Relaxed structures from a DFT study of interstitial C near the interface of SiO2 on the polar faces of 4H-SiC

They can include metastable forms and reference structures, such as a clean host or a free molecule. Learned potentials proposed many of the starting structures, and made any amorphous part.

A periodic cell (C92H8O63Si120), relaxed in r2SCAN:
283
Lattice="11.0972 0 0 -0.4268 11.089 0 -0.8096 0.6209 25.9901" pbc="T T T"
C 4.043 4.634 0.504
C 4.931 1.615 0.625
C 10.812 0.131 0.746
C 7.923 1.066 0.736
C 1.864 2.387 0.737
C 0.946 5.301 0.729
C 6.127 6.872 0.701
C 3.157 7.62 0.656
C 8.246 9.041 0.693
C 2.284 10.552 0.66
C 9.977 3.066 0.781
C 7.005 3.898 0.79
C 9.16 6.086 0.811
C 0.159 8.296 0.791
C 5.289 9.717 0.776
Si 3.607 2.899 1.214
Si 2.727 5.86 1.154
Si 7.023 10.349 1.25
Si 1.431 0.661 1.333
Si 5.713 5.134 1.296
Si 7.825 7.331 1.347
Si 1.879 8.808 1.321
Si 3.957 11.062 1.335
Si 6.57 2.186 1.365
Si 0.58 3.583 1.372
Si 8.711 4.335 1.389
Si -0.246 6.592 1.43
Si 4.825 8.013 1.42
Si 9.963 9.51 1.361
Si 9.606 1.381 1.485
C 3.603 2.888 3.148
C 2.731 5.833 3.127
C 1.452 0.659 3.227
C 6.57 2.15 3.243
C 5.707 5.108 3.2
C 7.855 7.319 3.231
C 1.884 8.807 3.219
C 9.98 9.522 3.245
C 7.006 10.307 3.173
C 4.018 11.011 3.209
C 9.578 1.387 3.32
C 0.597 3.601 3.253
C 8.715 4.36 3.261
C -0.238 6.571 3.285
C 4.859 8.043 3.273
Si 3.162 1.172 3.835
Si 5.288 3.384 3.844
Si 2.319 4.118 3.813
Si 4.422 6.317 3.849
Si 1.481 7.067 3.844
Si 6.575 8.563 3.845
Si 6.153 0.424 3.85
Si 0.192 1.888 3.905
Si 8.28 2.634 3.888
Si 10.428 4.842 3.887
Si 7.418 5.594 3.857
Si 9.565 7.803 3.881
Si 3.581 9.288 3.868
Si 0.6 10.022 3.867
Si 8.705 10.748 3.886
C 6.151 0.409 5.744
C 3.171 1.163 5.742
C 5.296 3.376 5.744
C 2.327 4.116 5.729
C 7.426 5.593 5.748
C 4.436 6.33 5.745
C 1.48 7.069 5.744
C 6.578 8.562 5.741
C 0.187 1.889 5.783
C 8.282 2.628 5.768
C 10.429 4.845 5.766
C 9.57 7.804 5.765
C 3.591 9.299 5.76
C 0.605 10.025 5.765
C 8.706 10.75 5.769
Si 1.467 0.662 6.396
Si 9.565 1.39 6.382
Si 6.57 2.132 6.375
Si 3.597 2.885 6.382
Si 0.625 3.621 6.377
Si 8.714 4.358 6.374
Si 5.716 5.104 6.37
Si 2.745 5.835 6.387
Si -0.23 6.574 6.37
Si 7.853 7.323 6.367
Si 4.87 8.06 6.374
Si 1.89 8.793 6.389
Si 9.995 9.528 6.395
Si 7.001 10.274 6.396
Si 4.022 11.02 6.388
C -0.224 6.578 8.247
C 7.852 7.329 8.242
C 1.47 0.667 8.288
C 9.567 1.388 8.256
C 6.571 2.122 8.259
C 3.602 2.88 8.283
C 0.633 3.623 8.257
C 8.721 4.354 8.251
C 5.717 5.106 8.251
C 2.746 5.836 8.284
C 4.876 8.06 8.269
C 1.895 8.794 8.279
C 10.001 9.533 8.28
C 7.004 10.278 8.287
C 4.024 11.018 8.285
Si 6.984 3.853 8.844
Si 9.153 6.111 8.833
Si 7.865 0.915 8.919
Si 4.873 1.648 8.941
Si 1.899 2.397 8.926
Si 10.029 3.103 8.854
Si 4.023 4.604 8.921
Si 1.041 5.342 8.915
Si 6.155 6.828 8.895
Si 3.177 7.562 8.921
Si 0.187 8.298 8.905
Si 8.287 9.043 8.908
Si 5.299 9.781 8.925
Si 2.321 10.519 8.918
Si -0.673 11.263 8.91
C 10.045 3.092 10.716
C 6.979 3.844 10.694
C 9.155 6.117 10.683
C 7.872 0.919 10.83
C 1.901 2.406 10.833
C 4.031 4.606 10.829
C 1.044 5.34 10.826
C 6.16 6.827 10.792
C 3.186 7.565 10.827
C 0.187 8.293 10.797
C 8.29 9.043 10.803
C 5.304 9.781 10.83
C 2.321 10.521 10.806
C -0.674 11.271 10.803
C 4.874 1.648 10.87
Si 8.726 4.351 11.113
Si 1.467 0.672 11.417
Si 5.765 5.089 11.398
Si -0.264 6.559 11.409
Si 7.876 7.297 11.4
Si 1.891 8.796 11.429
Si 10.008 9.54 11.407
Si 9.582 1.423 11.461
Si 6.6 2.16 11.459
Si 3.595 2.897 11.507
Si 0.598 3.619 11.465
Si 2.758 5.841 11.463
Si 4.896 8.058 11.473
Si 7.015 10.276 11.45
Si 4.016 10.995 11.486
C 8.736 4.336 12.837
C 1.475 0.673 13.274
C 5.812 5.077 13.278
C -0.288 6.532 13.312
C 7.898 7.269 13.299
C 1.876 8.794 13.305
C 10.014 9.556 13.277
C 7.019 10.277 13.339
C 9.583 1.45 13.441
C 6.617 2.173 13.392
C 0.563 3.624 13.419
C 2.781 5.857 13.369
C 4.918 8.052 13.415
C 4.018 10.977 13.407
C 3.58 2.917 13.471
Si 7.633 5.435 13.812
Si 8.353 2.876 13.896
Si 10.192 4.79 13.866
Si 4.553 6.296 13.933
Si 1.419 7.07 13.912
Si 9.593 7.813 13.866
Si 0.616 10.042 13.9
Si 8.727 10.775 13.944
Si 6.167 0.424 13.975
Si 3.162 1.142 13.973
Si 0.227 1.871 14.003
Si 5.346 3.409 13.973
Si 6.661 8.525 13.982
Si 3.557 9.214 14.044
Si 2.246 4.193 14.053
C 8.715 4.405 15.162
H 1.262 7.144 15.359
O 9.538 7.949 15.497
O 0.671 10.21 15.547
O 6.055 0.429 15.591
O 2.964 1.018 15.606
O 5.516 3.621 15.604
O 4.797 6.161 15.562
O 6.992 8.566 15.616
O 8.735 10.522 15.577
O 0.444 1.66 15.662
O 2.001 4.481 15.67
O 3.338 8.942 15.662
Si 1.538 0.539 16.24
H 8.694 4.447 16.248
Si 8.491 9.013 16.155
Si 5.196 4.912 16.531
H 10.428 1.792 17.053
Si 2.412 5.134 17.106
O 2.464 6.75 17.104
Si 3.11 8.243 17.126
Si 6.237 0.746 17.151
O 7.464 1.786 17.301
O 3.891 4.565 17.419
O 6.289 5.285 17.656
O 8.774 8.973 17.721
O 4.903 1.45 17.759
O 4.581 8.171 17.783
O 1.235 11.494 17.84
O 10.044 1.558 17.911
O 6.106 10.406 17.871
O 2.134 9.108 18.084
O 1.511 4.58 18.328
Si 8.633 2.159 18.358
O 8.73 3.781 18.504
Si 5.607 9.066 18.644
O 8.97 6.49 18.689
Si 8.427 7.998 18.964
Si 1.506 10.32 18.958
O 6.813 8.082 19.075
Si 4.58 2.216 19.157
O 3.019 2.607 19.286
Si 5.904 5.042 19.255
O 5.518 3.483 19.415
Si 8.722 5.084 19.471
O 8.216 1.429 19.743
Si 1.903 3.707 19.653
H 4.85 5.932 19.73
O 0.103 9.988 19.672
O 4.86 9.553 19.976
O 7.251 5.24 20.132
O 0.551 2.992 20.186
O 2.529 10.686 20.18
O 4.997 1.167 20.307
O 9.102 8.569 20.304
O 9.826 4.873 20.622
Si 4.081 10.766 20.679
O 2.44 4.667 20.871
Si -0.945 9.666 20.863
Si 8.729 1.157 21.244
Si -0.493 3.609 21.275
O 9.303 10.974 21.315
O 9.555 2.475 21.703
O 1.103 6.732 21.795
O -0.165 9.041 22.135
O 7.399 0.938 22.162
Si 1.66 5.261 22.173
O 4.571 10.662 22.225
O 0.414 4.231 22.483
Si 0.317 7.679 22.865
Si 5.679 11.559 23.018
O 10.038 6.849 23.244
O 2.538 5.442 23.513
O 5.255 1.627 23.736
O 1.977 10.124 23.947
O 8.765 4.535 24.112
O 3.962 8.228 24.146
O 1.276 7.869 24.153
O 2.672 1.616 24.321
O 9.57 2.07 24.288
O 4.205 3.738 24.268
O 5.07 6.028 24.325
O 6.673 8.274 24.283
O 8.736 10.367 24.343
O 6.224 10.724 24.288
O -0.083 11.537 24.262
Si 9.591 5.922 24.473
Si 3.681 5.194 24.616
Si 4.123 2.226 24.711
Si 5.296 7.557 24.801
Si 2.558 8.82 24.797
Si 7.327 9.686 24.827
H 4.133 10.965 24.762
Si 1.423 11.38 24.755
Si 9.977 0.614 24.868
Si 8.692 3.193 25.047
O 7.324 2.23 25.347
O -0.118 5.624 25.302
O 8.568 6.829 25.362
C 3.874 10.237 25.517
H 0.973 3.034 25.631
H 6.214 4.505 25.686
H -0.659 8.861 25.686

A periodic cell (C92H8O63Si120), relaxed in r2SCAN:
283
Lattice="11.0972 0 0 -0.4268 11.089 0 -0.8096 0.6209 25.9901" pbc="T T T"
C 4.079 4.596 0.518
C 4.968 1.584 0.623
C 0.994 5.275 0.735
C 6.174 6.801 0.749
C 3.19 7.591 0.654
C 10.884 0.095 0.813
C 8.033 1.026 0.792
C 1.913 2.35 0.774
C 10.046 3.036 0.81
C 7.059 3.844 0.793
C 9.205 6.03 0.829
C 0.226 8.253 0.821
C 8.37 8.968 0.778
C 5.252 9.708 0.77
C 2.318 10.527 0.768
Si 3.652 2.86 1.236
Si 2.772 5.814 1.19
Si 5.758 5.077 1.318
Si 1.478 0.636 1.404
Si 6.624 2.132 1.361
Si 0.637 3.556 1.397
Si 8.761 4.289 1.409
Si -0.205 6.556 1.445
Si 7.889 7.29 1.368
Si 4.903 7.979 1.385
Si 1.919 8.784 1.365
Si 10.039 9.458 1.404
Si 7.266 10.288 1.357
Si 4.016 11.019 1.356
Si 9.699 1.359 1.537
C 2.769 5.811 3.143
C 6.612 2.119 3.247
C 3.643 2.865 3.17
C 5.746 5.073 3.218
C 7.042 10.282 3.227
C 4.055 11.001 3.241
C 1.493 0.643 3.284
C 0.641 3.583 3.277
C 8.753 4.326 3.281
C -0.203 6.544 3.302
C 7.894 7.282 3.259
C 4.893 8.034 3.252
C 1.925 8.777 3.252
C 10.033 9.495 3.291
C 9.627 1.365 3.364
Si 2.361 4.095 3.835
Si 4.464 6.301 3.85
Si 6.18 0.407 3.876
Si 3.205 1.151 3.87
Si 0.237 1.873 3.945
Si 8.316 2.607 3.909
Si 5.328 3.355 3.86
Si 10.464 4.818 3.906
Si 7.456 5.563 3.875
Si 1.513 7.043 3.867
Si 9.601 7.776 3.907
Si 6.612 8.526 3.861
Si 3.622 9.276 3.883
Si 0.643 10.001 3.906
Si 8.763 10.725 3.926
C 2.359 4.101 5.747
C 4.468 6.317 5.748
C 6.182 0.394 5.766
C 3.202 1.15 5.772
C 0.218 1.877 5.815
C 8.309 2.61 5.787
C 5.327 3.356 5.759
C 10.457 4.827 5.784
C 7.455 5.571 5.765
C 1.508 7.051 5.763
C 9.6 7.784 5.788
C 6.605 8.542 5.754
C 3.623 9.283 5.775
C 0.64 10.009 5.797
C 8.738 10.732 5.799
Si 1.498 0.648 6.421
Si 9.593 1.377 6.404
Si 6.598 2.116 6.395
Si 3.628 2.871 6.402
Si 0.655 3.609 6.398
Si 8.741 4.34 6.39
Si 5.744 5.087 6.38
Si 2.775 5.821 6.399
Si -0.203 6.556 6.388
Si 7.88 7.304 6.381
Si 4.898 8.044 6.388
Si 1.922 8.776 6.407
Si 10.027 9.508 6.417
Si 7.027 10.256 6.412
Si 4.051 11.005 6.407
C 1.49 0.657 8.307
C 9.586 1.378 8.272
C 6.59 2.113 8.275
C 3.624 2.872 8.299
C 0.654 3.616 8.274
C 8.741 4.344 8.265
C 5.736 5.097 8.261
C 2.768 5.827 8.295
C -0.203 6.568 8.262
C 7.871 7.318 8.254
C 4.896 8.05 8.28
C 1.917 8.782 8.294
C 10.021 9.521 8.297
C 7.023 10.266 8.3
C 4.045 11.007 8.3
Si 9.171 6.102 8.845
Si 7.882 0.906 8.93
Si 1.92 2.39 8.939
Si 10.048 3.095 8.866
Si 7.001 3.845 8.855
Si 4.042 4.596 8.935
Si 1.061 5.336 8.927
Si 6.173 6.819 8.906
Si 3.198 7.553 8.932
Si 0.206 8.288 8.917
Si 8.305 9.033 8.918
Si 5.317 9.771 8.936
Si 2.341 10.51 8.929
Si -0.655 11.254 8.922
Si 4.891 1.64 8.955
C 10.054 3.09 10.724
C 6.988 3.843 10.704
C 9.165 6.114 10.693
C 7.88 0.917 10.837
C 1.912 2.405 10.841
C 4.041 4.604 10.84
C 1.055 5.34 10.834
C 6.17 6.825 10.802
C 3.197 7.562 10.835
C 0.196 8.289 10.805
C 8.299 9.038 10.81
C 5.313 9.778 10.837
C 2.332 10.517 10.812
C -0.665 11.267 10.81
C 4.884 1.645 10.881
Si 8.735 4.349 11.121
Si 1.477 0.669 11.416
Si 5.774 5.089 11.409
Si -0.256 6.558 11.418
Si 7.884 7.295 11.411
Si 1.899 8.794 11.431
Si 10.014 9.536 11.411
Si 9.588 1.421 11.463
Si 6.609 2.16 11.468
Si 3.604 2.896 11.517
Si 0.607 3.62 11.465
Si 2.767 5.84 11.471
Si 4.904 8.057 11.481
Si 7.024 10.273 11.453
Si 4.024 10.993 11.491
C 8.737 4.34 12.844
C 1.477 0.676 13.266
C 5.813 5.085 13.286
C -0.29 6.536 13.32
C 7.898 7.272 13.309
C 1.873 8.798 13.301
C 10.011 9.556 13.277
C 7.021 10.279 13.336
C 9.582 1.453 13.432
C 6.618 2.179 13.4
C 0.564 3.631 13.408
C 2.781 5.861 13.375
C 4.914 8.061 13.422
C 4.018 10.982 13.408
C 3.582 2.921 13.482
Si 7.635 5.438 13.821
Si 8.355 2.879 13.9
Si 10.195 4.794 13.869
Si 4.55 6.306 13.938
Si 1.418 7.076 13.911
Si 9.591 7.819 13.878
Si 0.61 10.046 13.888
Si 8.728 10.781 13.94
Si 6.17 0.426 13.969
Si 3.161 1.145 13.975
Si 0.225 1.88 13.972
Si 5.347 3.419 13.982
Si 6.657 8.532 13.984
Si 3.547 9.224 14.044
Si 2.242 4.197 14.055
C 8.723 4.408 15.168
H 1.251 7.159 15.355
O 9.526 7.964 15.511
O 0.636 10.221 15.532
O 6.07 0.41 15.58
O 2.942 1.009 15.603
O 0.434 1.691 15.624
O 5.516 3.657 15.609
O 4.779 6.188 15.568
O 6.976 8.584 15.618
O 8.729 10.537 15.572
O 1.968 4.491 15.667
O 3.288 8.971 15.658
Si 1.497 0.556 16.209
Si 8.473 9.033 16.154
H 8.704 4.455 16.253
Si 5.17 4.94 16.537
H 10.433 1.924 16.938
Si 6.196 0.821 17.123
Si 2.372 5.157 17.099
O 2.419 6.77 17.09
Si 3.012 8.282 17.117
O 7.458 1.822 17.261
O 3.854 4.588 17.409
O 4.87 1.647 17.581
O 6.245 5.327 17.672
O 8.715 9.019 17.726
O 1.555 0.441 17.808
O 10.063 1.713 17.807
O 4.466 8.247 17.802
O 5.963 10.504 17.924
O 1.967 9.114 18.04
Si 8.639 2.241 18.287
O 1.463 4.632 18.327
O 8.68 3.862 18.476
O 8.895 6.556 18.709
Si 5.494 9.133 18.664
Si 1.342 10.34 18.906
Si 4.515 2.299 19.025
O 6.709 8.137 19.039
Si 8.321 8.054 18.961
O 2.951 2.649 19.232
Si 5.853 5.092 19.27
O 5.437 3.543 19.428
Si 8.67 5.138 19.475
Si 1.852 3.748 19.645
O -0.06 10.053 19.65
O 8.29 1.484 19.661
H 4.809 6 19.736
O 4.952 1.133 20.029
O 4.742 9.556 20.021
O 7.202 5.273 20.149
O 2.374 10.725 20.097
O 0.504 3.039 20.194
O 8.944 8.642 20.316
O 9.787 4.922 20.616
Si 3.922 10.833 20.554
O 2.415 4.692 20.87
Si 9.995 9.739 20.856
Si 8.637 1.263 21.212
Si -0.536 3.661 21.285
O 9.162 11.035 21.368
O 9.504 2.539 21.727
O 1.051 6.755 21.762
O 7.193 1.239 21.956
O -0.295 9.05 22.089
O 4.236 10.957 22.116
Si 1.644 5.296 22.173
O 0.392 4.277 22.487
Si 0.164 7.666 22.769
Si 5.556 11.627 22.8
O 9.962 6.783 23.213
O 2.531 5.543 23.51
O 6.283 10.42 23.505
O 5.293 1.61 23.811
O 8.842 4.442 24.126
O 1.102 7.929 24.075
O 4.026 3.672 24.195
O 5.095 5.937 24.349
O 3.905 8.092 24.298
O 2.627 1.519 24.357
O 9.848 2.054 24.362
O 6.635 8.244 24.439
O 2.397 10.079 24.368
O -0.043 11.157 24.381
Si 9.603 5.863 24.485
O 8.502 10.533 24.491
Si 3.668 5.16 24.606
Si 4.074 2.174 24.707
Si 2.43 8.522 24.787
Si 5.304 7.465 24.873
Si 6.996 9.826 24.873
Si 1.476 11.27 24.907
Si 9.598 11.624 24.938
Si 8.843 3.108 25.072
O -0.074 5.643 25.296
H 5.189 11.618 25.319
O 7.515 2.069 25.376
O 8.561 6.728 25.376
H 1.011 2.975 25.669
H 6.275 4.468 25.688
H -0.627 8.842 25.716
C 5.314 10.632 25.729

A periodic cell (C92H8O63Si120), relaxed in r2SCAN:
283
Lattice="11.0972 0 0 -0.4268 11.089 0 -0.8096 0.6209 25.9901" pbc="T T T"
C 4.057 4.617 0.495
C 3.141 7.664 0.63
C 7.904 1.098 0.733
C 0.94 5.331 0.723
C 6.126 6.907 0.703
C 8.234 9.102 0.692
C 10.819 0.165 0.779
C 4.849 1.632 0.812
C 1.849 2.404 0.771
C 9.972 3.093 0.782
C 7.008 3.942 0.779
C 9.15 6.116 0.802
C 0.141 8.324 0.799
C 5.26 9.849 0.831
C 2.256 10.587 0.808
Si 2.728 5.88 1.15
Si 3.547 2.936 1.306
Si 5.714 5.168 1.295
Si 7.824 7.377 1.338
Si 1.849 8.857 1.341
Si 6.987 10.371 1.292
Si 1.422 0.677 1.408
Si 6.577 2.248 1.375
Si 0.565 3.61 1.382
Si 8.712 4.365 1.389
Si -0.257 6.623 1.429
Si 4.841 8.111 1.352
Si 9.95 9.549 1.37
Si 9.594 1.406 1.491
Si 3.927 11.004 1.462
C 2.724 5.862 3.12
C 3.583 2.924 3.201
C 5.7 5.137 3.198
C 7.848 7.353 3.228
C 4.847 8.09 3.236
C 1.872 8.822 3.243
C 7.003 10.343 3.208
C 1.436 0.698 3.287
C 9.566 1.418 3.331
C 6.557 2.179 3.253
C 0.586 3.634 3.264
C 8.704 4.386 3.263
C -0.253 6.597 3.285
C 9.97 9.551 3.259
C 4 11.034 3.321
Si 2.303 4.155 3.837
Si 4.419 6.36 3.831
Si 6.562 8.596 3.845
Si 6.141 0.449 3.886
Si 3.148 1.193 3.892
Si 0.176 1.921 3.93
Si 8.27 2.661 3.898
Si 5.28 3.417 3.861
Si 10.414 4.871 3.893
Si 7.411 5.626 3.854
Si 1.467 7.092 3.851
Si 9.555 7.833 3.887
Si 3.569 9.307 3.902
Si 0.59 10.048 3.889
Si 8.699 10.778 3.904
C 2.315 4.144 5.746
C 7.418 5.617 5.748
C 4.429 6.357 5.737
C 6.566 8.584 5.745
C 6.148 0.436 5.774
C 3.158 1.19 5.785
C 0.173 1.917 5.805
C 8.272 2.652 5.778
C 5.288 3.399 5.757
C 10.417 4.868 5.773
C 1.468 7.086 5.751
C 9.561 7.826 5.772
C 3.58 9.31 5.788
C 0.598 10.046 5.785
C 8.702 10.775 5.786
Si 1.454 0.685 6.416
Si 9.554 1.414 6.396
Si 6.563 2.156 6.392
Si 3.588 2.911 6.401
Si 0.613 3.647 6.391
Si 8.704 4.381 6.379
Si 5.707 5.129 6.371
Si 2.738 5.86 6.393
Si -0.24 6.595 6.377
Si 7.843 7.346 6.37
Si 4.863 8.078 6.386
Si 1.88 8.809 6.404
Si 9.988 9.549 6.406
Si 6.995 10.295 6.407
Si 4.014 11.039 6.407
C 7.846 7.345 8.246
C 1.459 0.683 8.304
C 9.558 1.405 8.268
C 6.564 2.141 8.272
C 3.595 2.9 8.298
C 0.625 3.642 8.269
C 8.713 4.371 8.257
C 5.71 5.124 8.254
C 2.741 5.854 8.29
C -0.231 6.594 8.254
C 4.871 8.074 8.279
C 1.887 8.807 8.292
C 9.993 9.548 8.291
C 6.998 10.292 8.297
C 4.017 11.032 8.3
Si 6.977 3.871 8.85
Si 9.146 6.126 8.838
Si 7.857 0.929 8.927
Si 4.866 1.664 8.95
Si 1.892 2.414 8.936
Si 10.022 3.119 8.862
Si 4.017 4.622 8.93
Si 1.036 5.359 8.922
Si 6.15 6.842 8.9
Si 3.172 7.576 8.928
Si 0.179 8.312 8.912
Si 8.28 9.057 8.914
Si 5.293 9.794 8.932
Si 2.313 10.533 8.925
Si -0.683 11.278 8.92
C 10.04 3.102 10.723
C 6.974 3.855 10.7
C 9.151 6.125 10.688
C 7.867 0.928 10.837
C 1.895 2.417 10.841
C 4.027 4.617 10.837
C 1.04 5.351 10.832
C 6.157 6.834 10.796
C 3.182 7.573 10.833
C 0.179 8.301 10.801
C 8.285 9.05 10.808
C 5.3 9.788 10.835
C 2.314 10.529 10.811
C -0.681 11.281 10.811
C 4.869 1.658 10.876
Si 8.721 4.361 11.118
Si 1.462 0.68 11.419
Si 5.761 5.097 11.404
Si -0.269 6.567 11.412
Si 7.872 7.304 11.403
Si 1.884 8.803 11.427
Si 10.002 9.548 11.41
Si 9.576 1.432 11.467
Si 6.596 2.168 11.462
Si 3.59 2.907 11.511
Si 0.593 3.629 11.47
Si 2.754 5.849 11.472
Si 4.894 8.062 11.473
Si 7.011 10.283 11.452
Si 4.011 11.003 11.483
C 8.732 4.34 12.842
C 1.474 0.676 13.274
C 5.81 5.077 13.283
C -0.291 6.535 13.314
C 7.895 7.271 13.3
C 1.87 8.795 13.298
C 10.01 9.56 13.28
C 7.018 10.278 13.338
C 9.581 1.455 13.449
C 6.615 2.172 13.394
C 0.559 3.628 13.424
C 2.776 5.858 13.381
C 4.919 8.049 13.412
C 4.015 10.978 13.398
C 3.577 2.919 13.472
Si 7.63 5.439 13.816
Si 8.349 2.88 13.9
Si 10.188 4.795 13.87
Si 4.551 6.293 13.941
Si 1.414 7.074 13.915
Si 9.591 7.816 13.864
Si 0.614 10.044 13.896
Si 8.725 10.779 13.946
Si 6.164 0.421 13.966
Si 3.163 1.143 13.968
Si 0.228 1.874 14.001
Si 5.344 3.406 13.971
Si 6.659 8.527 13.979
Si 3.555 9.211 14.019
Si 2.243 4.19 14.06
C 8.712 4.411 15.166
H 1.251 7.152 15.362
O 9.54 7.947 15.495
O 0.672 10.206 15.543
O 6.046 0.396 15.58
O 2.975 1.011 15.6
O 5.516 3.602 15.602
O 4.793 6.137 15.57
O 6.992 8.565 15.613
O 3.333 8.912 15.626
O 8.732 10.522 15.579
O 0.461 1.661 15.658
O 1.997 4.451 15.683
Si 8.491 9.01 16.148
Si 1.551 0.532 16.231
H 8.692 4.455 16.252
Si 5.194 4.885 16.536
H 10.462 1.798 16.987
Si 6.244 0.721 17.134
Si 2.414 5.093 17.121
O 2.462 6.709 17.101
Si 3.143 8.187 17.073
O 7.477 1.76 17.256
O 3.895 4.527 17.428
O 4.915 1.441 17.735
O 6.288 5.229 17.669
O 4.636 8.088 17.669
O 8.767 8.957 17.714
O 10.073 1.569 17.845
O 1.26 11.472 17.829
O 6.105 10.379 17.861
O 2.218 9.087 18.038
Si 8.657 2.153 18.292
O 1.533 4.541 18.362
O 8.742 3.773 18.457
Si 5.604 9.002 18.569
O 8.982 6.466 18.685
Si 8.414 7.965 18.939
Si 1.53 10.26 18.902
O 6.803 8.028 19.038
Si 4.593 2.153 19.159
O 3.037 2.559 19.321
Si 5.912 4.975 19.267
O 5.535 3.413 19.451
Si 8.734 5.052 19.453
O 0.116 9.819 19.519
O 8.26 1.421 19.675
Si 1.916 3.656 19.684
H 4.855 5.86 19.749
O 4.768 9.426 19.865
O 7.267 5.192 20.126
O 5.001 1.036 20.248
O 0.558 2.945 20.211
O 2.485 10.615 20.182
O 9.053 8.562 20.286
O 9.838 4.828 20.604
Si 4.057 10.643 20.619
Si -0.916 9.624 20.74
O 2.449 4.604 20.921
Si 8.81 1.093 21.147
O 9.489 11.013 21.156
Si -0.501 3.565 21.285
O 9.526 2.441 21.702
O 1.081 6.672 21.789
O 7.526 0.619 22.005
O -0.16 9.011 22.026
O 4.612 10.464 22.141
Si 1.645 5.209 22.203
O 0.389 4.197 22.502
Si 0.228 7.644 22.765
Si 5.731 11.445 22.813
O 5.372 1.756 22.993
O 9.974 6.833 23.202
O 2.594 1.683 23.642
O 2.503 5.446 23.556
Si 4.138 2.189 23.9
O 1.157 7.989 24.048
O 4.297 3.761 24.087
O 8.784 4.513 24.098
O 9.71 2.091 24.329
O 5.066 6.075 24.317
O 3.91 8.259 24.273
O 6.622 8.4 24.285
O 6.153 10.857 24.264
O 2.425 10.237 24.368
O 8.744 10.466 24.352
O 0.132 11.488 24.442
Si 9.556 5.924 24.465
Si 3.72 5.167 24.588
Si 5.291 7.605 24.824
Si 2.427 8.68 24.776
Si 7.293 9.824 24.823
Si 10.135 0.625 24.901
Si 1.744 11.608 24.903
Si 8.738 3.172 25.042
O 7.352 2.225 25.323
O -0.132 5.703 25.286
O 8.505 6.813 25.339
C 3.86 1.592 25.578
H 0.971 3.05 25.663
H 6.23 4.529 25.675
H -0.677 8.905 25.693
H 4.403 10.485 25.727
